Relaxed structures from a DFT study of gaseous Ru(O2CH)2; name: bis(formato)ruthenium

They can include metastable forms and fragments. An ion may have rearranged or come apart. Learned potentials proposed many of the starting structures.

The neutral form of Ru(O2CH)2 (2 C, 2 H, 4 O and 1 Ru atoms, triplet), relaxed in ωB97X-D3(BJ):
9
pbc="F F F"
Ru -0.001 0.002 0
O 1.486 0.301 -1.436
C 0.752 -0.251 -2.303
O -0.384 -0.668 -1.94
H 1.091 -0.365 -3.34
O -1.486 -0.301 1.436
C -0.752 0.251 2.304
O 0.383 0.67 1.94
H -1.09 0.363 3.341

The cation of Ru(O2CH)2 (2 C, 2 H, 4 O and 1 Ru atoms, charge +1, quartet), relaxed in ωB97X-D3(BJ):
9
pbc="F F F"
Ru 0 0 0
O 1.465 0.273 -1.352
C 0.734 -0.237 -2.265
O -0.419 -0.612 -1.868
H 1.068 -0.346 -3.3
O -1.463 -0.274 1.351
C -0.734 0.238 2.265
O 0.42 0.612 1.87
H -1.07 0.346 3.299

The anion of Ru(O2CH)2 (2 C, 2 H, 4 O and 1 Ru atoms, charge -1, doublet), relaxed in ωB97X-D3(BJ):
9
pbc="F F F"
Ru 0.001 0 0
O -0.348 0.245 -2.117
C 0.771 -0.282 -2.342
O 1.506 -0.668 -1.398
H 1.114 -0.408 -3.386
O 0.347 -0.248 2.118
C -0.771 0.282 2.342
O -1.503 0.671 1.397
H -1.115 0.407 3.385
